Relaxed point defects in AgAu2In3O6 (C2/m)

Each is one defect in a periodic cell, named by the atoms that it adds and removes. Nearby atoms may have rearranged, and its site needn't be the most stable one. Unless it was free, the lattice is the bulk crystal's, which may come from another functional.

O in place of one In atom (Ag5Au10In14O31, charge -3), loosely relaxed in r2SCAN+rVV10:
60
Lattice="7.5784 0 -6.2298 0 9.8498 0 6.646 4.9249 6.2465" pbc="T T T"
Ag 7.617 9.851 -6.18
O 7.712 3.095 -4.26
O 7.718 6.755 -4.266
O 7.626 9.845 -4.105
O 5.266 4.964 -3.73
In 6.682 1.691 -3.108
In 9.429 3.338 -3.083
In 9.43 6.51 -3.083
In 6.678 8.148 -3.11
In 9.498 9.847 -3.134
In 3.852 9.852 -3.115
In 3.92 3.317 -3.024
In 3.911 6.541 -3.023
O 11.44 9.852 -2.226
O 2.851 4.928 -2.058
O 5.721 9.849 -2.141
O 2.876 1.639 -2.014
O 11.418 3.224 -2.021
O 8.728 4.925 -1.962
O 11.418 6.624 -2.022
O 2.872 8.222 -2.008
O 8.599 8.221 -1.985
O 8.603 11.479 -1.986
O 5.626 2.981 -1.862
O 5.623 6.867 -1.854
Ag 11.196 9.831 -0.227
Ag 5.769 9.845 -0.05
Au 2.875 1.654 0.019
Au 0.074 3.207 -0.01
Ag 2.888 4.928 0.03
Au 0.066 6.642 -0.014
Au 11.403 6.625 0.013
Au 2.872 8.196 0.024
Au 11.396 13.073 0.014
Au 5.7 3.161 0.092
Ag 8.603 4.923 0.06
Au 5.7 6.699 0.1
Au 8.557 8.161 0.052
Au 8.561 11.54 0.052
O 10.62 9.821 1.674
O 11.389 6.602 2.041
O 2.88 11.526 2.05
O 11.383 13.099 2.042
O 5.74 3.317 2.117
O 2.933 4.921 2.108
O 8.589 4.926 2.15
O 5.738 6.532 2.124
O 8.553 8.135 2.097
O 2.88 8.168 2.056
O 5.793 9.849 2.056
O 8.563 11.564 2.099
In 4.799 8.208 3.067
In 7.667 9.85 3.097
In 4.798 11.493 3.063
In 4.745 4.923 3.209
In 7.634 6.549 3.187
In 7.633 13.153 3.186
O 6.646 4.927 4.209
O 6.679 8.222 4.194
O 6.677 11.482 4.19

O in place of one In atom (Ag5Au10In14O31, charge -5), loosely relaxed in r2SCAN+rVV10:
60
Lattice="7.5784 0 -6.2298 0 9.8498 0 6.646 4.9249 6.2465" pbc="T T T"
O 8.217 4.258 -4.731
O 7.767 9.52 -4.325
O 7.449 6.605 -4.143
In 9.408 6.438 -3.23
In 9.21 3.137 -3.119
In 3.829 3.215 -3.093
In 6.658 4.606 -3.131
In 3.827 6.45 -3.084
In 6.623 8.278 -3.124
In 3.843 9.822 -3.131
In 9.386 9.804 -3.122
O 7.199 2.6 -3.026
O 2.696 4.894 -2.116
O 5.728 6.559 -2.082
O 11.366 6.571 -2.068
O 11.411 9.672 -2.143
O 2.798 1.589 -2.034
O 11.357 3.265 -2.01
O 8.555 4.954 -2.026
O 2.858 8.122 -2.031
O 8.563 8.101 -2.022
O 5.574 9.702 -2.037
O 5.183 3.864 -1.692
O 9.34 11.322 -1.735
Au 5.711 6.534 -0.065
Au 2.82 1.592 -0.001
Ag 8.552 4.847 0.033
Ag 2.894 4.875 0.01
Au 11.224 6.592 -0.039
Au 2.848 8.102 -0.015
Au 8.532 8.125 -0.003
Ag 11.363 9.721 -0.038
Ag 5.682 9.887 -0.022
Au 11.349 13.087 0.012
Au 8.745 11.405 0.127
Au 14.118 11.533 0.078
Au 5.528 3.388 0.174
Ag 13.976 5.747 0.188
O 11.056 6.538 1.941
O 5.708 6.488 1.981
O 2.824 8.097 1.999
O 8.507 8.157 2.038
O 2.834 11.443 2.018
O 11.314 13.041 2.039
O 8.535 4.799 2.131
O 3.002 4.871 2.131
O 11.377 9.776 2.058
O 5.674 9.857 2.06
O 8.479 11.494 2.138
O 5.712 3.155 2.183
In 4.718 8.133 2.983
In 7.604 6.473 3.062
In 7.532 9.814 3.089
In 4.755 4.869 3.207
In 4.64 11.427 3.214
In 7.568 13.095 3.27
O 6.585 8.075 4.037
O 6.629 4.937 4.226
O 6.577 11.443 4.261
Au 6.806 8.5 6.007

O in place of one In atom (Ag5Au10In14O31, charge -2, atomic moments summing to 0.9 μB), loosely relaxed in r2SCAN+rVV10:
60
Lattice="7.5784 0 -6.2298 0 9.8498 0 6.646 4.9249 6.2465" pbc="T T T"
Ag 7.575 9.849 -6.188
O 5.822 4.703 -4.736
O 7.781 3.033 -4.279
O 7.745 6.826 -4.269
O 7.593 9.859 -4.093
In 6.66 1.714 -3.11
In 9.441 3.344 -3.06
In 9.425 6.513 -3.073
In 6.668 8.166 -3.088
In 3.833 9.847 -3.108
In 9.473 9.858 -3.13
In 3.836 3.241 -2.956
In 3.862 6.601 -2.95
O 2.846 4.932 -2.069
O 5.697 9.863 -2.099
O 11.371 9.862 -2.082
O 2.827 1.598 -1.985
O 5.648 3.16 -1.956
O 11.421 3.253 -1.998
O 8.689 4.929 -1.97
O 11.411 6.599 -2.002
O 2.839 8.244 -1.982
O 8.582 8.225 -1.962
O 8.566 11.495 -1.964
O 5.669 6.7 -1.947
Ag 10.854 9.945 -0.058
Au 0.143 3.137 -0.025
Au 5.693 3.209 0.035
Ag 2.845 4.934 0.032
Ag 8.592 4.929 0.045
Au 5.696 6.644 0.044
Au 11.384 6.597 0.029
Au 0.11 6.706 -0.014
Ag 5.659 9.849 -0.001
Au 11.396 13.095 0.035
Au 2.868 1.629 0.059
Au 2.868 8.217 0.061
Au 8.552 8.167 0.059
Au 8.526 11.552 0.058
O 5.718 3.272 2.076
O 2.92 4.926 2.107
O 8.579 4.921 2.13
O 5.707 6.583 2.083
O 11.361 6.593 2.061
O 2.886 8.191 2.093
O 8.587 8.171 2.1
O 5.746 9.847 2.111
O 11.144 9.835 2.053
O 2.893 11.515 2.089
O 8.601 11.526 2.099
O 11.371 13.098 2.067
In 7.602 6.544 3.145
In 7.631 9.852 3.119
In 4.773 11.484 3.145
In 4.747 4.927 3.155
In 4.763 8.223 3.158
In 7.61 13.153 3.155
O 6.628 4.926 4.177
O 6.689 8.203 4.19
O 6.688 11.498 4.193

O in place of one In atom (Ag5Au10In14O31, charge -4, atomic moments summing to 0.9 μB), loosely relaxed in r2SCAN+rVV10:
60
Lattice="7.5784 0 -6.2298 0 9.8498 0 6.646 4.9249 6.2465" pbc="T T T"
Ag 7.097 1.261 -5.479
O 8.236 4.241 -4.709
O 7.818 9.394 -4.391
O 7.452 6.58 -4.144
O 7.256 2.624 -3.604
In 6.643 4.698 -3.167
In 9.408 6.43 -3.209
In 3.823 3.212 -3.088
In 9.345 3.166 -3.124
In 3.825 6.474 -3.082
In 6.629 8.26 -3.12
In 3.839 9.824 -3.122
In 9.387 9.784 -3.131
O 2.771 4.878 -2.094
O 8.507 4.864 -2.06
O 5.718 6.519 -2.052
O 11.327 6.58 -2.05
O 5.609 9.726 -2.068
O 11.362 9.737 -2.141
O 2.809 1.596 -2.019
O 11.347 3.195 -1.998
O 2.869 8.13 -2.019
O 8.558 8.075 -2.006
O 5.446 3.527 -1.828
O 8.92 11.358 -1.845
Au 2.824 1.596 0.005
Ag 8.489 4.812 0.028
Ag 3.013 4.868 0.039
Au 5.702 6.507 -0.024
Au 11.138 6.595 -0.038
Au 2.859 8.096 -0.002
Au 8.509 8.109 0.016
Ag 11.309 9.785 -0.036
Ag 5.696 9.853 -0.036
Au 11.332 13.028 0.025
Au 5.609 3.337 0.127
Au 8.655 11.423 0.104
Au 14.122 11.552 0.069
O 11.075 6.536 1.946
O 5.694 6.493 2.023
O 2.839 8.073 2.013
O 2.837 11.439 2.025
O 11.322 13.037 2.048
O 8.541 4.817 2.132
O 8.505 8.143 2.056
O 5.695 9.842 2.056
O 11.377 9.778 2.064
O 8.509 11.496 2.134
O 5.706 3.204 2.157
O 3.021 4.857 2.172
In 4.708 8.151 3.017
In 7.59 6.464 3.12
In 7.573 9.817 3.086
In 4.694 11.426 3.149
In 4.771 4.872 3.287
In 7.574 13.118 3.275
O 6.585 8.116 4.047
O 6.601 11.447 4.245
O 6.634 4.923 4.264
Au 6.873 8.597 5.966

Ag in place of one O atom (Ag6Au10In15O29, charge +1), loosely relaxed in r2SCAN+rVV10:
60
Lattice="7.5784 0 -6.2298 0 9.8498 0 6.646 4.9249 6.2465" pbc="T T T"
Ag 7.598 9.817 -6.188
Au 8.029 2.816 -5.151
O 7.604 6.587 -4.205
O 7.617 9.755 -4.1
In 6.641 4.876 -3.258
In 6.614 1.572 -3.139
In 3.788 3.285 -3.08
In 3.779 6.528 -3.056
In 9.489 6.526 -3.079
In 6.619 8.172 -3.052
In 9.482 9.811 -3.069
In 9.568 3.275 -2.966
O 5.74 3.253 -2.076
O 8.46 4.874 -2.115
O 5.647 9.837 -2.088
O 11.373 9.836 -2.055
O 2.86 1.649 -1.982
O 11.448 3.254 -1.96
O 2.806 4.906 -2.046
O 5.722 6.494 -2.049
O 11.405 6.588 -2.025
O 8.538 8.147 -1.988
O 2.845 8.185 -2.009
O 8.492 11.51 -2.011
Ag 12.999 9.13 -0.308
Au 2.856 1.647 0.049
Au 5.715 3.271 -0.018
Ag 8.433 4.957 0.007
Au 5.719 6.507 -0.015
Au 11.384 6.599 0.005
Au 0.061 6.655 0.001
Au 8.515 8.125 0.043
Au 2.838 8.183 0.02
Ag 5.656 9.899 -0.003
Ag 10.612 10.142 0.046
Au 8.351 11.61 0.031
Ag 2.821 4.883 0.05
Au 11.403 13.093 0.071
O 5.688 3.261 2.035
O 5.707 6.541 2.016
O 11.353 6.572 2.04
O 2.892 4.896 2.145
O 8.542 4.947 2.118
O 2.831 8.165 2.051
O 8.548 8.169 2.069
O 11.358 9.831 2.092
O 5.715 9.87 2.077
O 2.876 11.461 2.092
O 8.503 11.511 2.065
O 11.364 13.082 2.094
In 4.763 8.201 3.039
In 4.779 4.922 3.136
In 7.585 9.823 3.14
In 4.781 11.467 3.147
In 7.593 13.16 3.133
In 10.416 14.762 3.13
In 7.579 6.573 3.194
O 6.629 4.921 4.199
O 6.616 8.21 4.193
O 6.673 11.522 4.223

Ag in place of one In atom (Ag6Au10In14O30, charge -2), loosely relaxed in r2SCAN+rVV10:
60
Lattice="7.5784 0 -6.2298 0 9.8498 0 6.646 4.9249 6.2465" pbc="T T T"
Ag 7.591 9.847 -6.213
O 7.701 3.059 -4.274
O 7.695 6.784 -4.274
O 7.604 9.846 -4.116
In 6.637 1.653 -3.111
In 3.815 3.31 -3.102
In 9.46 3.307 -3.116
Ag 6.633 4.926 -3.138
In 3.813 6.545 -3.102
In 9.458 6.54 -3.117
In 6.635 8.198 -3.11
In 9.474 9.849 -3.11
In 3.799 9.851 -3.118
O 2.791 4.929 -2.072
O 5.667 9.854 -2.107
O 11.365 9.851 -2.085
O 2.826 1.647 -2.042
O 5.584 3.078 -1.954
O 11.397 3.251 -2.031
O 8.673 4.924 -2.035
O 11.394 6.599 -2.031
O 5.58 6.779 -1.952
O 2.823 8.211 -2.037
O 8.561 8.205 -2.007
O 8.562 11.497 -2.008
Au 2.848 1.641 0
Au 0.06 3.163 -0.033
Au 5.641 3.174 0.037
Ag 2.847 4.926 0.006
Ag 8.593 4.919 0.014
Au 11.373 6.588 0.004
Au 0.056 6.68 -0.034
Au 5.633 6.681 0.038
Au 2.846 8.209 0.005
Au 8.543 8.182 0.02
Ag 5.678 9.851 -0.011
Ag 11.307 9.851 0.004
Au 8.541 11.516 0.019
Au 11.375 13.106 0.004
O 11.359 6.572 2.03
O 2.868 8.203 2.047
O 2.872 11.491 2.042
O 11.358 13.127 2.032
O 5.686 3.272 2.071
O 2.903 4.922 2.083
O 8.554 4.924 2.103
O 5.685 6.577 2.07
O 8.526 8.176 2.055
O 5.722 9.846 2.094
O 11.227 9.851 2.051
O 8.524 11.524 2.054
In 4.738 4.925 3.144
In 7.591 6.55 3.123
In 4.749 8.224 3.127
In 7.604 9.85 3.109
In 4.75 11.474 3.122
In 7.59 13.151 3.126
O 6.62 4.928 4.157
O 6.655 8.198 4.181
O 6.653 11.503 4.179

Ag in place of one In atom (Ag6Au10In14O30, charge -1, atomic moments summing to 0.9 μB), loosely relaxed in r2SCAN+rVV10:
60
Lattice="7.5784 0 -6.2298 0 9.8498 0 6.646 4.9249 6.2465" pbc="T T T"
O 7.655 6.735 -4.261
O 7.632 3.142 -4.246
O 7.611 9.855 -4.125
In 6.633 1.637 -3.106
In 3.812 3.296 -3.088
In 9.458 3.297 -3.134
Ag 6.635 4.925 -3.115
In 3.815 6.553 -3.089
In 9.46 6.555 -3.137
In 6.638 8.213 -3.118
In 9.479 9.85 -3.101
O 2.811 4.928 -2.086
O 8.521 4.929 -2.107
O 5.661 9.845 -2.1
O 11.36 9.854 -2.059
O 2.828 1.643 -2.04
O 5.618 3.117 -1.964
O 11.369 3.266 -2.029
O 11.371 6.586 -2.03
O 5.641 6.707 -1.979
O 2.834 8.206 -2.036
O 8.556 8.198 -2.012
O 8.556 11.507 -2.015
Au 2.84 1.641 0
Au 0.034 3.196 -0.02
Au 5.655 3.19 0.034
Ag 2.848 4.925 0.004
Ag 8.54 4.913 -0.025
Au 5.66 6.648 0.025
Au 11.361 6.583 0.006
Au 0.039 6.663 -0.031
Au 2.853 8.207 0.004
Au 8.552 8.186 0.016
Ag 5.673 9.843 -0.002
Ag 0.018 9.855 0.006
Ag 11.37 9.857 0.045
Au 8.556 11.51 0.015
Au 11.358 13.111 0.006
O 11.363 6.577 2.035
O 2.866 8.208 2.045
O 2.859 11.495 2.04
O 11.362 13.118 2.036
O 5.682 3.266 2.067
O 2.883 4.923 2.093
O 8.558 4.922 2.079
O 5.681 6.585 2.06
O 8.548 8.189 2.052
O 5.717 9.847 2.103
O 11.395 9.847 2.127
O 8.55 11.51 2.051
In 4.74 4.926 3.135
In 10.439 4.925 3.122
In 7.594 6.551 3.111
In 4.747 8.225 3.141
In 7.601 9.85 3.116
In 4.744 11.476 3.134
In 7.596 13.149 3.114
O 6.624 4.928 4.147
O 6.66 8.191 4.191
O 6.657 11.511 4.183

Au in place of one O atom (Ag5Au11In15O29, charge +1), loosely relaxed in r2SCAN+rVV10:
60
Lattice="7.5784 0 -6.2298 0 9.8498 0 6.646 4.9249 6.2465" pbc="T T T"
Au 7.564 3.279 -6.212
Au 7.574 6.577 -6.218
Au 6.535 9.846 -5.233
O 7.553 3.286 -4.174
O 7.556 6.562 -4.18
In 9.457 9.85 -3.315
In 6.573 1.69 -3.081
In 9.453 3.309 -3.072
In 6.595 4.924 -3.1
In 9.451 6.54 -3.068
In 6.565 8.156 -3.089
In 3.747 9.85 -3.055
O 2.755 4.923 -2.054
O 8.495 8.268 -2.11
O 5.672 9.85 -2.106
O 11.254 9.854 -2.117
O 8.503 11.43 -2.105
O 2.843 1.704 -2.01
O 5.649 3.287 -1.993
O 11.341 3.254 -1.964
O 8.465 4.925 -2.045
O 5.648 6.56 -1.998
O 11.34 6.607 -1.966
O 2.849 8.148 -2.001
Ag 1.199 9.82 -0.109
Au 3.007 1.892 0.009
Au 5.684 3.286 0.047
Ag 8.469 4.934 0.046
Au 5.682 6.562 0.045
Au 3.036 7.94 0.017
Au 8.484 8.247 -0.043
Ag 11.243 9.849 -0.006
Ag 5.739 9.864 0.009
Au 8.509 11.465 -0.037
Ag 2.842 4.919 0.054
Au 11.244 6.679 0.052
Au 11.229 13.025 0.054
O 2.879 8.096 2.037
O 8.483 8.2 2.011
O 8.485 11.501 2.02
O 2.877 11.599 2.03
O 5.655 3.277 2.085
O 8.547 4.924 2.138
O 5.651 6.574 2.083
O 11.251 6.629 2.089
O 11.369 9.847 2.102
O 5.667 9.852 2.112
O 11.236 13.067 2.089
O 2.872 4.924 2.158
In 7.561 6.561 3.13
In 10.375 8.261 3.145
In 7.545 9.852 3.114
In 10.373 11.436 3.147
In 7.564 13.144 3.135
In 4.74 4.927 3.22
In 4.731 8.227 3.178
In 4.728 11.48 3.175
O 6.639 4.933 4.208
O 6.635 8.199 4.231
O 6.636 11.509 4.227

Au in place of one O atom (Ag5Au11In15O29, charge -1), loosely relaxed in r2SCAN+rVV10:
60
Lattice="7.5784 0 -6.2298 0 9.8498 0 6.646 4.9249 6.2465" pbc="T T T"
Au 7.544 6.338 -6.188
Au 7.623 3.657 -5.068
O 7.562 6.649 -4.162
O 7.639 9.822 -4.067
In 6.649 1.69 -3.297
In 3.784 0.051 -3.077
In 3.794 3.339 -3.067
In 9.497 3.359 -3.053
In 9.489 6.602 -3.14
In 6.626 5.01 -2.973
In 6.625 8.291 -3.024
In 9.484 9.893 -3.047
O 2.82 4.981 -2.074
O 5.676 9.975 -2.105
O 2.859 1.71 -1.994
O 5.729 3.275 -2.046
O 11.388 3.306 -1.988
O 8.548 4.995 -2.017
O 11.347 6.622 -2.036
O 5.669 6.656 -1.992
O 2.864 8.22 -2.009
O 8.556 8.205 -2.005
O 11.353 9.897 -2.022
O 8.487 11.594 -2.046
Au 5.685 3.235 0
Ag 2.815 4.905 0.011
Au 5.673 6.637 0.04
Au 11.245 6.635 0.012
Au 2.931 8.215 0.025
Au 8.571 8.213 0.017
Ag 5.66 9.988 -0.017
Au 8.492 11.581 -0.006
Au 11.394 13.147 0.048
Au 2.826 1.715 0.054
Ag 8.599 5.017 0.062
Ag 0.206 8.991 0.093
Ag 11.392 9.873 0.066
O 5.684 3.269 2.048
O 8.586 8.219 2.037
O 8.528 11.543 2.038
O 2.893 4.96 2.092
O 8.56 4.953 2.145
O 5.685 6.607 2.056
O 11.311 6.625 2.054
O 2.875 8.255 2.056
O 5.674 9.917 2.061
O 2.836 11.544 2.099
O 11.385 13.162 2.083
O 11.398 9.898 2.152
In 4.756 4.956 3.125
In 7.596 6.61 3.143
In 7.587 9.867 3.079
In 10.423 11.522 3.131
In 7.586 13.156 3.147
In 4.777 8.271 3.165
In 4.746 11.507 3.152
O 6.667 8.3 4.133
O 6.604 4.9 4.164
O 6.646 11.467 4.253
Au 6.465 6.604 5.862

Au in place of one In atom (Ag5Au11In14O30, charge -2), loosely relaxed in r2SCAN+rVV10:
60
Lattice="7.5784 0 -6.2298 0 9.8498 0 6.646 4.9249 6.2465" pbc="T T T"
O 7.784 2.908 -4.351
O 7.774 6.927 -4.351
O 7.61 9.845 -4.099
In 9.46 3.29 -3.166
In 9.458 6.555 -3.168
In 6.636 1.656 -3.113
In 3.812 3.296 -3.057
Au 6.635 4.926 -3.117
In 3.81 6.559 -3.063
In 6.634 8.196 -3.113
In 9.475 9.846 -3.083
O 2.786 4.931 -2.078
O 8.55 4.926 -2.142
O 5.66 9.856 -2.128
O 2.797 1.62 -2.045
O 11.361 3.255 -2.03
O 11.359 6.597 -2.032
O 2.794 8.24 -2.042
O 8.568 8.188 -1.999
O 11.373 9.85 -2.031
O 8.572 11.51 -2.002
O 5.497 2.925 -1.874
O 5.488 6.941 -1.877
Ag 8.432 4.927 -0.055
Au 2.852 1.592 0.001
Ag 2.853 4.927 0.003
Au 11.347 6.59 0.001
Au 8.571 8.18 0.022
Au 2.849 8.253 0.003
Ag 0.043 9.847 0.032
Ag 5.655 9.853 -0.027
Au 8.576 11.516 0.019
Au 11.35 13.107 0.002
Au 5.604 3.11 0.093
Au 5.598 6.74 0.089
Ag 11.486 9.842 0.074
O 11.345 6.588 2.022
O 2.896 8.231 2.048
O 2.9 11.459 2.046
O 11.343 13.114 2.023
O 5.674 3.28 2.111
O 2.908 4.92 2.084
O 8.542 4.925 2.053
O 5.676 6.567 2.105
O 8.555 8.18 2.056
O 5.716 9.846 2.081
O 8.554 11.52 2.051
O 11.364 9.849 2.159
In 10.441 4.927 3.102
In 7.59 6.541 3.109
In 4.747 8.235 3.144
In 7.605 9.851 3.075
In 4.748 11.462 3.145
In 7.591 13.162 3.109
In 4.733 4.926 3.18
O 6.662 8.209 4.146
O 6.663 11.496 4.143
O 6.622 4.93 4.17
Au 6.748 8.033 6.161
Au 6.741 11.663 6.159

Au in place of one In atom (Ag5Au11In14O30, charge -1, atomic moments summing to 0.9 μB), loosely relaxed in r2SCAN+rVV10:
60
Lattice="7.5784 0 -6.2298 0 9.8498 0 6.646 4.9249 6.2465" pbc="T T T"
O 7.695 3.038 -4.295
O 7.66 6.762 -4.271
O 7.62 9.835 -4.116
In 9.47 3.279 -3.156
In 9.466 6.556 -3.15
In 6.64 1.628 -3.119
In 3.807 3.293 -3.076
Au 6.635 4.925 -3.114
In 3.803 6.571 -3.071
In 6.629 8.22 -3.103
In 9.482 9.844 -3.084
O 2.807 4.93 -2.091
O 8.493 4.918 -2.143
O 5.65 9.864 -2.108
O 2.825 1.638 -2.042
O 5.611 3.089 -1.953
O 11.363 3.259 -2.028
O 11.361 6.587 -2.028
O 2.814 8.23 -2.037
O 8.557 8.183 -2.01
O 11.368 9.85 -2.047
O 8.56 11.508 -2.012
O 5.576 6.809 -1.929
Au 2.854 1.624 0
Au 5.653 3.19 0.045
Ag 2.852 4.926 0.003
Ag 8.447 4.921 -0.041
Au 11.352 6.599 0.006
Au 2.843 8.225 0.004
Au 8.56 8.178 0.016
Ag 0.048 9.842 0.014
Ag 5.646 9.859 -0.009
Au 8.559 11.518 0.015
Au 11.352 13.106 0.006
Au 5.632 6.694 0.06
Ag 11.466 9.848 0.059
O 11.361 6.591 2.031
O 2.87 8.211 2.046
O 8.558 8.189 2.049
O 2.88 11.469 2.041
O 8.555 11.514 2.049
O 11.358 13.116 2.033
O 5.677 3.269 2.075
O 2.889 4.92 2.097
O 8.549 4.925 2.066
O 5.675 6.577 2.085
O 5.716 9.847 2.095
O 11.424 9.856 2.161
In 10.435 4.93 3.103
In 7.594 6.549 3.109
In 4.747 8.227 3.142
In 7.601 9.852 3.096
In 4.751 11.47 3.139
In 7.59 13.154 3.11
In 4.74 4.923 3.158
O 6.627 4.928 4.155
O 6.665 8.197 4.168
O 6.663 11.506 4.176
Au 6.708 8.082 6.193
Au 6.686 11.59 6.207

In in place of one O atom (Ag5Au10In16O29, charge +1), loosely relaxed in r2SCAN+rVV10:
60
Lattice="7.5784 0 -6.2298 0 9.8498 0 6.646 4.9249 6.2465" pbc="T T T"
Ag 7.617 9.812 -6.18
Au 7.955 2.916 -5.108
O 7.591 6.559 -4.166
O 7.637 9.752 -4.099
In 6.637 4.89 -3.15
In 6.633 1.581 -3.143
In 3.795 3.283 -3.068
In 3.78 6.534 -3.059
In 9.491 6.518 -3.076
In 6.631 8.181 -3.068
In 9.552 3.263 -2.979
In 9.499 9.809 -3.041
O 8.481 4.882 -2.076
O 5.657 9.84 -2.105
O 11.456 9.771 -2.06
O 2.85 1.66 -1.962
O 5.738 3.24 -2.048
O 11.433 3.24 -1.961
O 2.8 4.911 -2.049
O 5.712 6.532 -2.036
O 11.416 6.605 -2.042
O 8.545 8.144 -1.984
O 2.85 8.193 -2.027
O 8.496 11.501 -1.988
In 12.957 9.073 -0.453
Au 5.702 3.272 0.006
Ag 2.83 4.878 0.049
Ag 8.48 4.952 0.032
Au 5.73 6.5 -0.016
Au 0.046 6.634 0.026
Au 11.399 6.571 0.008
Au 8.53 8.108 0.045
Au 2.807 8.172 -0.007
Ag 5.669 9.939 -0.039
Au 8.34 11.625 0.041
Au 2.832 1.653 0.073
Ag 10.542 10.162 0.094
Au 11.397 13.086 0.069
O 5.731 6.495 2.004
O 2.795 8.163 2.024
O 5.732 9.889 2.024
O 5.691 3.275 2.054
O 2.893 4.892 2.144
O 8.544 4.953 2.134
O 11.351 6.563 2.055
O 8.554 8.161 2.072
O 11.386 9.829 2.137
O 2.907 11.428 2.107
O 8.5 11.533 2.074
O 11.366 13.086 2.09
In 4.751 8.179 2.856
In 7.601 9.839 3.092
In 4.791 11.469 3.126
In 7.589 13.17 3.149
In 10.418 14.769 3.138
In 4.767 4.917 3.162
In 7.583 6.576 3.21
O 6.558 8.246 4.119
O 6.628 4.932 4.213
O 6.671 11.513 4.228

In in place of one O atom (Ag5Au10In16O29, charge +3), loosely relaxed in r2SCAN+rVV10:
60
Lattice="7.5784 0 -6.2298 0 9.8498 0 6.646 4.9249 6.2465" pbc="T T T"
Ag 7.616 9.734 -6.178
Au 8.092 2.683 -5.309
O 7.57 6.543 -4.194
O 7.646 9.764 -4.099
In 6.611 1.571 -3.161
In 3.785 3.287 -3.087
In 9.482 6.522 -3.095
In 3.765 6.551 -3.08
In 6.615 8.197 -3.065
In 9.578 3.277 -3.002
In 6.603 4.953 -3.046
In 9.495 9.798 -3.006
O 5.74 3.239 -2.072
O 2.815 4.916 -2.075
O 8.484 4.859 -2.096
O 11.406 6.621 -2.051
O 5.643 9.857 -2.107
O 2.867 1.663 -1.96
O 11.443 3.244 -1.961
O 5.674 6.571 -2.01
O 8.534 8.135 -1.974
O 2.829 8.19 -2.012
O 11.488 9.779 -1.977
O 8.494 11.528 -2.043
In 12.964 9.032 -0.327
Au 5.716 3.257 -0.008
Ag 2.882 4.891 0.028
Ag 8.464 4.977 0.026
Au 0.013 6.549 0.009
Au 5.717 6.535 0.015
Au 11.366 6.65 -0.028
Au 2.786 8.179 0.009
Ag 5.665 9.94 -0.029
Au 8.336 11.643 0.004
Au 2.923 1.603 0.071
Au 8.492 8.118 0.06
Ag 10.571 10.169 0.089
Au 11.392 13.103 0.066
O 5.691 3.264 2.04
O 5.741 6.519 2.038
O 11.36 6.599 2.006
O 2.789 8.184 2.043
O 8.5 11.529 2.036
O 2.891 4.895 2.131
O 8.539 4.975 2.13
O 8.524 8.162 2.09
O 11.434 9.82 2.08
O 5.714 9.887 2.05
O 2.884 11.422 2.124
O 11.363 13.096 2.082
In 4.751 8.189 2.893
In 10.409 4.924 3.131
In 7.594 9.842 3.104
In 4.797 11.476 3.148
In 7.593 13.174 3.126
In 4.775 4.916 3.151
In 7.579 6.577 3.247
O 6.622 4.918 4.224
O 6.53 8.272 4.225
O 6.68 11.498 4.239

In in place of one O atom (Ag5Au10In16O29, charge +2, atomic moments summing to 0.8 μB), loosely relaxed in r2SCAN+rVV10:
60
Lattice="7.5784 0 -6.2298 0 9.8498 0 6.646 4.9249 6.2465" pbc="T T T"
Ag 7.624 9.786 -6.177
Au 8.049 2.801 -5.194
O 7.586 6.554 -4.186
O 7.641 9.756 -4.097
In 6.62 1.573 -3.156
In 3.789 3.284 -3.074
In 6.628 4.909 -3.125
In 3.777 6.537 -3.064
In 9.487 6.523 -3.081
In 6.622 8.182 -3.064
In 9.569 3.274 -2.969
In 9.493 9.805 -3.019
O 5.739 3.238 -2.063
O 2.804 4.91 -2.058
O 8.481 4.876 -2.082
O 5.648 9.846 -2.108
O 2.857 1.659 -1.96
O 11.449 3.242 -1.955
O 5.702 6.533 -2.028
O 11.416 6.618 -2.049
O 8.539 8.14 -1.977
O 2.841 8.188 -2.017
O 11.468 9.78 -2.029
O 8.491 11.515 -2.011
In 12.95 9.059 -0.396
Au 5.71 3.27 -0.005
Ag 2.843 4.874 0.043
Ag 8.458 4.971 0.031
Au 5.729 6.501 -0.007
Au 0.036 6.587 0.012
Au 11.385 6.618 -0.012
Au 2.794 8.177 0.003
Ag 5.667 9.949 -0.038
Au 8.334 11.64 0.026
Au 2.873 1.628 0.072
Au 8.507 8.112 0.055
Ag 10.549 10.166 0.085
Au 11.402 13.093 0.072
O 5.694 3.271 2.045
O 5.737 6.507 2.017
O 11.351 6.58 2.028
O 2.788 8.176 2.034
O 5.724 9.892 2.032
O 2.891 4.893 2.144
O 8.541 4.965 2.134
O 8.538 8.161 2.083
O 11.401 9.823 2.102
O 2.887 11.432 2.119
O 8.503 11.532 2.056
O 11.365 13.087 2.089
In 4.753 8.188 2.869
In 10.414 4.919 3.133
In 7.596 9.841 3.097
In 4.795 11.474 3.133
In 7.593 13.172 3.141
In 4.774 4.917 3.156
In 7.58 6.578 3.23
O 6.626 4.927 4.22
O 6.542 8.259 4.172
O 6.677 11.504 4.229
